Relaxed structures: Pmmn Cu3Al(001) on P-6m2 WC(10-10)

4 cells of Cu3Al(001) on 10 of WC(10-10), with [100] along [1-213]; the film is strained by +0.1% and −3.4% in the plane and +1.6% along its normal. The learned potential PET-MAD placed the film on the substrate, for up to three pairs of terminations. DFT then relaxed up to 6 Å on each side of the interface, with the rest of the substrate held and the rest of the film rigid, and the same atoms of each slab alone.

The interface (24 Al, 50 C, 72 Cu and 50 W atoms), relaxed in r2SCAN+rVV10:
196
Lattice="2.8329 2.9049 0 -14.1644 14.5245 0 0 0 38.4" pbc="T T F"
W -0.002 2.904 7.151
W 2.83 2.904 7.151
W -2.835 5.809 7.151
W -0.002 5.809 7.151
W -5.668 8.714 7.151
W -2.835 8.714 7.151
W -8.501 11.619 7.151
W -5.668 11.619 7.151
W -11.334 14.524 7.151
W -8.501 14.524 7.151
C 1.413 1.452 7.878
C -1.42 4.357 7.878
C 1.413 4.357 7.878
C -4.253 7.262 7.878
C -1.42 7.262 7.878
C -7.086 10.167 7.878
C -4.253 10.167 7.878
C -9.918 13.072 7.878
C -7.086 13.072 7.878
C -9.918 15.977 7.878
W -0.001 1.452 9.582
W -2.834 4.357 9.582
W -0.002 4.357 9.582
W -5.667 7.262 9.582
W -2.834 7.262 9.582
W -8.5 10.167 9.582
W -5.667 10.167 9.582
W -11.333 13.072 9.582
W -8.5 13.072 9.582
W -11.333 15.977 9.582
C -1.421 2.905 10.438
C 1.411 2.905 10.438
C -4.254 5.81 10.438
C -1.421 5.81 10.438
C -7.087 8.715 10.438
C -4.254 8.715 10.438
C -9.92 11.62 10.438
C -7.087 11.62 10.438
C -12.753 14.524 10.438
C -9.92 14.524 10.438
W 0 0 12.112
W -2.833 2.905 12.112
W 0 2.905 12.112
W -5.666 5.81 12.112
W -2.833 5.81 12.112
W -8.499 8.715 12.112
W -5.666 8.715 12.112
W -11.332 11.62 12.112
W -8.499 11.62 12.112
W -11.332 14.525 12.112
C -1.416 1.452 12.951
C 1.416 1.452 12.951
C -4.249 4.357 12.951
C -1.416 4.357 12.951
C -7.082 7.262 12.951
C -4.249 7.262 12.951
C -9.915 10.167 12.951
C -7.082 10.167 12.951
C -12.748 13.072 12.951
C -9.915 13.072 12.951
W 0.001 1.447 14.638
W -2.831 4.358 14.617
W 0.005 4.356 14.623
W -5.666 7.265 14.639
W -2.835 7.263 14.623
W -8.496 10.16 14.625
W -5.663 10.166 14.637
W -11.333 13.076 14.626
W -8.499 13.069 14.613
W -11.333 15.976 14.641
C -1.411 5.813 15.43
C -9.915 11.618 15.443
C -7.084 11.611 15.449
C -1.407 2.902 15.456
C 1.415 2.9 15.481
C -4.258 5.81 15.458
C -7.075 8.715 15.487
C -4.247 8.717 15.485
C -12.75 14.522 15.485
C -9.914 14.525 15.455
W -2.815 5.816 17.101
W -0.002 5.81 17.114
W -8.497 11.615 17.118
W -5.682 11.62 17.144
W -8.498 14.505 17.113
W -0.008 2.921 17.155
W -5.651 8.716 17.181
W -2.829 8.71 17.161
W -11.326 14.523 17.154
W -11.33 17.412 17.174
C -1.424 4.377 17.82
C -7.098 13.07 17.813
C -4.23 4.349 17.859
C 1.396 4.362 17.925
C -4.226 7.234 17.921
C -7.092 10.179 17.936
C -12.716 13.051 17.935
C -9.898 13.054 17.861
C 1.398 1.443 17.971
C -7.076 7.283 17.974
Al -0.159 1.632 19.526
Cu -1.892 3.498 19.534
Cu -5.564 7.155 19.461
Al -7.263 8.878 19.541
Cu -9.085 10.655 19.534
Al -10.927 12.675 19.545
Cu -12.648 14.423 19.467
Al -3.848 5.372 19.555
Cu -1.459 5.881 19.718
Cu -8.582 13.122 19.717
Cu -6.793 11.252 19.935
Cu 0.364 4.055 19.955
Cu 2.097 2.208 20.122
Cu -3.286 7.694 20.075
Cu -4.984 9.464 20.116
Cu -10.349 14.99 20.074
Cu -1.089 2.591 21.625
Cu -2.871 4.389 21.571
Cu -4.689 6.231 21.642
Cu -8.194 9.836 21.626
Cu -9.953 11.662 21.564
Cu -11.748 13.52 21.644
Cu 0.674 0.752 21.656
Cu -6.398 8.02 21.657
Cu -2.335 6.739 22.243
Al -7.668 12.214 22.247
Cu -9.411 14.014 22.243
Cu 1.189 3.145 22.311
Al -0.576 4.953 22.251
Cu -5.902 10.403 22.301
Al -4.119 8.571 22.385
Al -11.195 15.841 22.386
Al -0.222 1.678 23.836
Cu -1.993 3.502 23.814
Al -3.765 5.303 23.808
Al -7.303 8.942 23.836
Cu -9.082 10.758 23.812
Al -10.839 12.573 23.806
Cu -5.531 7.121 23.869
Cu -12.613 14.384 23.872
Cu 2.077 2.223 24.601
Cu 0.311 4.039 24.602
Cu -1.465 5.855 24.601
Cu -3.23 7.67 24.602
Cu -5.006 9.486 24.601
Cu -6.771 11.301 24.602
Cu -8.547 13.117 24.601
Cu -10.312 14.932 24.602
Cu 0.666 0.772 26.052
Cu -1.11 2.587 26.052
Cu -2.876 4.403 26.052
Cu -4.651 6.218 26.052
Cu -6.417 8.034 26.052
Cu -8.193 9.85 26.052
Cu -9.958 11.665 26.052
Cu -11.734 13.481 26.052
Cu 1.194 3.131 26.814
Al -0.577 4.948 26.813
Cu -2.347 6.762 26.814
Al -4.118 8.579 26.813
Cu -5.888 10.393 26.814
Al -7.659 12.21 26.813
Cu -9.429 14.024 26.814
Al -11.2 15.841 26.813
Al -0.222 1.678 28.287
Cu -1.993 3.493 28.311
Al -3.763 5.309 28.287
Cu -5.534 7.125 28.311
Al -7.304 8.941 28.287
Cu -9.075 10.756 28.311
Al -10.846 12.572 28.287
Cu -12.616 14.387 28.311
Cu 2.079 2.222 29.039
Cu 0.31 4.037 29.039
Cu -1.462 5.853 29.039
Cu -3.231 7.668 29.039
Cu -5.003 9.484 29.039
Cu -6.772 11.299 29.039
Cu -8.544 13.115 29.039
Cu -10.313 14.93 29.039
Cu 0.661 0.771 30.564
Cu -1.101 2.579 30.565
Cu -2.88 4.403 30.564
Cu -4.642 6.21 30.565
Cu -6.421 8.034 30.564
Cu -8.183 9.841 30.565
Cu -9.962 11.665 30.564
Cu -11.724 13.472 30.565
Cu 1.195 3.128 31.224
Cu -2.346 6.759 31.224
Cu -5.887 10.39 31.224
Cu -9.428 14.021 31.224
Al -0.575 4.944 31.263
Al -4.117 8.576 31.263
Al -7.658 12.207 31.263
Al -11.199 15.838 31.263

The strained slab of Pmmn Cu3Al(001) alone (24 Al and 72 Cu atoms), relaxed in r2SCAN+rVV10:
96
Lattice="2.8329 2.9049 0 -14.1644 14.5245 0 0 0 25.6" pbc="T T F"
Al -0.211 1.668 6.803
Al -3.752 5.299 6.803
Al -7.294 8.93 6.803
Al -10.835 12.561 6.803
Cu -1.982 3.483 6.865
Cu -5.523 7.115 6.864
Cu -9.064 10.746 6.864
Cu -12.605 14.377 6.864
Cu 2.088 2.213 7.511
Cu 0.323 4.027 7.512
Cu -1.453 5.845 7.511
Cu -3.219 7.658 7.511
Cu -4.994 9.476 7.511
Cu -6.76 11.289 7.511
Cu -8.535 13.106 7.511
Cu -10.301 14.92 7.511
Cu 0.674 0.76 9.037
Cu -1.097 2.577 9.037
Cu -2.868 4.391 9.037
Cu -4.638 6.208 9.036
Cu -6.409 8.023 9.036
Cu -8.18 9.839 9.036
Cu -9.95 11.654 9.036
Cu -11.721 13.47 9.036
Cu 1.205 3.121 9.775
Al -0.566 4.937 9.801
Cu -2.337 6.752 9.775
Al -4.107 8.568 9.801
Cu -5.878 10.383 9.775
Al -7.648 12.199 9.801
Cu -9.418 14.014 9.775
Al -11.189 15.83 9.801
Al -0.213 1.669 11.281
Cu -1.983 3.485 11.296
Al -3.754 5.301 11.281
Cu -5.524 7.116 11.296
Al -7.295 8.932 11.281
Cu -9.065 10.747 11.296
Al -10.836 12.563 11.281
Cu -12.606 14.378 11.297
Cu 2.087 2.214 12.074
Cu 0.322 4.03 12.075
Cu -1.454 5.845 12.074
Cu -3.22 7.661 12.075
Cu -4.996 9.476 12.074
Cu -6.761 11.292 12.075
Cu -8.537 13.108 12.074
Cu -10.302 14.923 12.075
Cu 0.676 0.762 13.525
Cu -1.1 2.578 13.526
Cu -2.865 4.393 13.525
Cu -4.641 6.209 13.526
Cu -6.407 8.024 13.525
Cu -8.182 9.84 13.526
Cu -9.948 11.656 13.525
Cu -11.724 13.471 13.526
Cu 1.204 3.122 14.288
Al -0.567 4.938 14.287
Cu -2.337 6.753 14.288
Al -4.108 8.569 14.287
Cu -5.878 10.384 14.288
Al -7.649 12.201 14.287
Cu -9.419 14.015 14.288
Al -11.19 15.832 14.287
Al -0.212 1.669 15.761
Cu -1.983 3.484 15.784
Al -3.753 5.3 15.761
Cu -5.524 7.115 15.784
Al -7.294 8.931 15.761
Cu -9.065 10.746 15.784
Al -10.835 12.562 15.761
Cu -12.606 14.377 15.784
Cu 2.089 2.212 16.513
Cu 0.32 4.028 16.512
Cu -1.452 5.844 16.513
Cu -3.221 7.659 16.512
Cu -4.993 9.475 16.513
Cu -6.762 11.29 16.512
Cu -8.534 13.106 16.513
Cu -10.303 14.921 16.512
Cu 0.671 0.762 18.037
Cu -1.091 2.569 18.039
Cu -2.87 4.393 18.037
Cu -4.632 6.2 18.039
Cu -6.411 8.024 18.037
Cu -8.173 9.832 18.039
Cu -9.952 11.656 18.037
Cu -11.714 13.463 18.039
Cu 1.205 3.119 18.698
Al -0.566 4.935 18.737
Cu -2.336 6.75 18.698
Al -4.107 8.566 18.737
Cu -5.877 10.381 18.698
Al -7.648 12.197 18.737
Cu -9.418 14.012 18.698
Al -11.189 15.829 18.737

The interface (24 Al, 50 C, 72 Cu and 50 W atoms), relaxed in r2SCAN+rVV10:
196
Lattice="2.8329 2.9049 0 -14.1644 14.5245 0 0 0 38.4" pbc="T T F"
W -0.002 2.904 7.157
W 2.83 2.904 7.157
W -2.835 5.809 7.157
W -0.002 5.809 7.157
W -5.668 8.714 7.157
W -2.835 8.714 7.157
W -8.501 11.619 7.157
W -5.668 11.619 7.157
W -11.334 14.524 7.157
W -8.501 14.524 7.157
C 1.413 1.452 7.883
C -1.42 4.357 7.883
C 1.413 4.357 7.883
C -4.253 7.262 7.883
C -1.42 7.262 7.883
C -7.086 10.167 7.883
C -4.253 10.167 7.883
C -9.918 13.072 7.883
C -7.086 13.072 7.883
C -9.918 15.977 7.883
W -0.001 1.452 9.588
W -2.834 4.357 9.588
W -0.002 4.357 9.588
W -5.667 7.262 9.588
W -2.834 7.262 9.588
W -8.5 10.167 9.588
W -5.667 10.167 9.588
W -11.333 13.072 9.588
W -8.5 13.072 9.588
W -11.333 15.977 9.588
C -1.421 2.905 10.444
C 1.411 2.905 10.444
C -4.254 5.81 10.444
C -1.421 5.81 10.444
C -7.087 8.715 10.444
C -4.254 8.715 10.444
C -9.92 11.62 10.444
C -7.087 11.62 10.444
C -12.753 14.524 10.444
C -9.92 14.524 10.444
W 0 0 12.118
W -2.833 2.905 12.118
W 0 2.905 12.118
W -5.666 5.81 12.118
W -2.833 5.81 12.118
W -8.499 8.715 12.118
W -5.666 8.715 12.118
W -11.332 11.62 12.118
W -8.499 11.62 12.118
W -11.332 14.525 12.118
C -1.416 1.452 12.956
C 1.416 1.452 12.956
C -4.249 4.357 12.956
C -1.416 4.357 12.956
C -7.082 7.262 12.956
C -4.249 7.262 12.956
C -9.915 10.167 12.956
C -7.082 10.167 12.956
C -12.748 13.072 12.956
C -9.915 13.072 12.956
W 0.004 1.453 14.629
W -2.837 4.357 14.628
W 0 4.358 14.624
W -5.665 7.261 14.643
W -2.835 7.265 14.642
W -8.499 10.167 14.618
W -5.665 10.161 14.633
W -11.332 13.073 14.642
W -8.499 13.078 14.631
W -11.329 15.975 14.643
C -1.416 2.905 15.443
C -7.083 11.62 15.449
C 1.428 2.908 15.463
C -4.249 5.812 15.485
C -1.427 5.808 15.461
C -7.086 8.709 15.461
C -4.248 8.712 15.49
C -9.913 11.626 15.458
C -12.748 14.524 15.486
C -9.918 14.528 15.488
W 0.002 2.908 17.116
W -0.001 5.809 17.116
W -8.497 11.624 17.122
W -5.671 11.615 17.124
W -0.004 0.016 17.169
W -2.828 5.795 17.165
W -5.678 8.713 17.162
W -2.838 8.707 17.171
W -11.321 11.622 17.157
W -11.326 14.532 17.171
C -1.412 4.335 17.845
C -9.893 10.167 17.838
C -7.109 10.167 17.846
C -1.419 1.478 17.852
C 1.403 1.464 17.901
C -4.234 4.349 17.893
C -4.261 10.178 17.918
C -9.906 13.06 17.909
C -4.247 7.26 17.966
C -12.748 13.073 17.964
Cu 0.981 3.408 19.533
Cu -0.95 5.265 19.54
Cu -2.661 7.127 19.469
Cu -4.362 8.871 19.484
Cu -6.154 10.618 19.531
Cu -7.96 12.588 19.539
Cu -9.774 14.34 19.485
Cu -11.475 16.087 19.467
Al -1.403 2.885 19.82
Al -8.475 10.155 19.835
Cu 0.411 1.075 20.022
Cu -3.213 4.7 20.007
Cu -6.712 8.305 20.008
Cu -10.247 11.999 19.983
Al -4.916 6.554 20.101
Al -12.048 13.748 20.1
Cu 0.017 4.34 21.592
Cu -7.063 11.603 21.599
Al 1.814 2.521 21.654
Al -1.783 6.163 21.651
Cu -3.515 7.984 21.656
Al -5.292 9.766 21.656
Al -8.84 13.443 21.65
Cu -10.618 15.225 21.656
Cu -0.52 1.99 22.3
Cu -2.281 3.789 22.296
Cu -7.604 9.249 22.304
Cu -9.361 11.056 22.297
Cu -4.054 5.607 22.368
Cu -5.831 7.432 22.367
Cu -11.131 12.87 22.363
Cu -12.909 14.694 22.37
Cu 0.893 3.447 23.821
Cu -0.861 5.237 23.819
Cu -2.645 7.069 23.846
Cu -4.405 8.876 23.849
Cu -6.192 10.705 23.823
Cu -7.939 12.504 23.82
Cu -9.726 14.332 23.846
Cu -11.486 16.139 23.847
Cu 0.371 1.074 24.597
Al -1.4 2.889 24.614
Cu -3.17 4.705 24.597
Al -4.942 6.52 24.614
Cu -6.711 8.337 24.597
Al -8.483 10.151 24.614
Cu -10.252 11.968 24.597
Al -12.024 13.782 24.614
Al 1.787 2.525 26.065
Cu 0.016 4.342 26.081
Al -1.754 6.157 26.065
Cu -3.525 7.973 26.081
Al -5.295 9.788 26.065
Cu -7.066 11.604 26.081
Al -8.836 13.419 26.065
Cu -10.607 15.235 26.081
Cu -0.511 1.978 26.839
Cu -2.288 3.797 26.838
Cu -4.052 5.609 26.839
Cu -5.829 7.428 26.838
Cu -7.593 9.241 26.839
Cu -9.37 11.059 26.838
Cu -11.134 12.872 26.839
Cu -12.911 14.691 26.838
Cu 0.908 3.426 28.315
Cu -0.873 5.253 28.314
Cu -2.633 7.058 28.315
Cu -4.414 8.884 28.314
Cu -6.174 10.689 28.315
Cu -7.955 12.515 28.314
Cu -9.715 14.32 28.315
Cu -11.496 16.146 28.314
Cu 0.371 1.071 29.041
Cu -3.17 4.702 29.041
Cu -6.711 8.333 29.041
Cu -10.252 11.964 29.041
Al -1.401 2.888 29.055
Al -4.942 6.519 29.055
Al -8.483 10.15 29.055
Al -12.024 13.781 29.055
Cu 0.018 4.336 30.585
Cu -3.523 7.967 30.585
Cu -7.064 11.598 30.585
Cu -10.605 15.229 30.585
Al 1.788 2.52 30.661
Al -1.753 6.151 30.661
Al -5.294 9.782 30.661
Al -8.835 13.413 30.661
Cu -0.523 1.98 31.241
Cu -2.274 3.784 31.243
Cu -4.064 5.611 31.241
Cu -5.815 7.415 31.243
Cu -7.605 9.242 31.241
Cu -9.357 11.046 31.243
Cu -11.146 12.873 31.241
Cu -12.898 14.677 31.243

The strained slab of Pmmn Cu3Al(001) alone (24 Al and 72 Cu atoms), relaxed in r2SCAN+rVV10:
96
Lattice="2.8329 2.9049 0 -14.1644 14.5245 0 0 0 25.6" pbc="T T F"
Cu 0.909 3.427 6.841
Cu -0.884 5.26 6.842
Cu -2.632 7.059 6.842
Cu -4.425 8.891 6.842
Cu -6.173 10.69 6.841
Cu -7.966 12.522 6.842
Cu -9.714 14.321 6.842
Cu -11.507 16.153 6.842
Al -1.404 2.891 7.444
Al -4.945 6.522 7.445
Al -8.486 10.153 7.444
Al -12.027 13.784 7.445
Cu 0.367 1.076 7.498
Cu -3.174 4.707 7.498
Cu -6.716 8.338 7.499
Cu -10.257 11.969 7.498
Al 1.783 2.529 9.02
Al -1.758 6.16 9.02
Al -5.3 9.791 9.02
Al -8.841 13.422 9.02
Cu 0.012 4.344 9.056
Cu -3.529 7.975 9.057
Cu -7.07 11.607 9.056
Cu -10.611 15.238 9.057
Cu -0.519 1.985 9.797
Cu -2.289 3.799 9.797
Cu -4.061 5.616 9.798
Cu -5.83 7.43 9.797
Cu -7.602 9.247 9.797
Cu -9.371 11.061 9.797
Cu -11.143 12.878 9.798
Cu -12.912 14.693 9.797
Cu 0.895 3.439 11.273
Cu -0.87 5.251 11.273
Cu -2.646 7.07 11.273
Cu -4.412 8.882 11.273
Cu -6.188 10.701 11.273
Cu -7.953 12.513 11.273
Cu -9.729 14.332 11.273
Cu -11.494 16.144 11.273
Cu 0.366 1.078 12.057
Al -1.405 2.892 12.074
Cu -3.175 4.709 12.057
Al -4.946 6.523 12.074
Cu -6.716 8.34 12.057
Al -8.487 10.155 12.074
Cu -10.257 11.971 12.057
Al -12.028 13.786 12.074
Al 1.782 2.529 13.525
Cu 0.012 4.345 13.541
Al -1.759 6.16 13.525
Cu -3.529 7.976 13.541
Al -5.3 9.791 13.525
Cu -7.07 11.607 13.541
Al -8.841 13.422 13.525
Cu -10.611 15.238 13.541
Cu -0.515 1.982 14.299
Cu -2.292 3.8 14.298
Cu -4.056 5.613 14.299
Cu -5.833 7.431 14.298
Cu -7.598 9.244 14.299
Cu -9.374 11.063 14.298
Cu -11.139 12.875 14.299
Cu -12.915 14.694 14.298
Cu 0.904 3.43 15.775
Cu -0.877 5.256 15.774
Cu -2.638 7.061 15.775
Cu -4.418 8.887 15.774
Cu -6.179 10.692 15.775
Cu -7.959 12.518 15.774
Cu -9.72 14.323 15.775
Cu -11.5 16.149 15.774
Cu 0.367 1.074 16.501
Al -1.405 2.891 16.515
Cu -3.174 4.705 16.501
Al -4.946 6.522 16.515
Cu -6.716 8.336 16.501
Al -8.487 10.153 16.515
Cu -10.257 11.968 16.501
Al -12.028 13.785 16.515
Cu 0.013 4.339 18.045
Cu -3.528 7.97 18.045
Cu -7.069 11.601 18.045
Cu -10.61 15.232 18.045
Al 1.784 2.523 18.121
Al -1.758 6.154 18.121
Al -5.299 9.785 18.121
Al -8.84 13.417 18.121
Cu -0.527 1.983 18.701
Cu -2.279 3.787 18.703
Cu -4.068 5.614 18.701
Cu -5.82 7.418 18.703
Cu -7.609 9.245 18.701
Cu -9.361 11.049 18.703
Cu -11.15 12.877 18.701
Cu -12.902 14.68 18.703
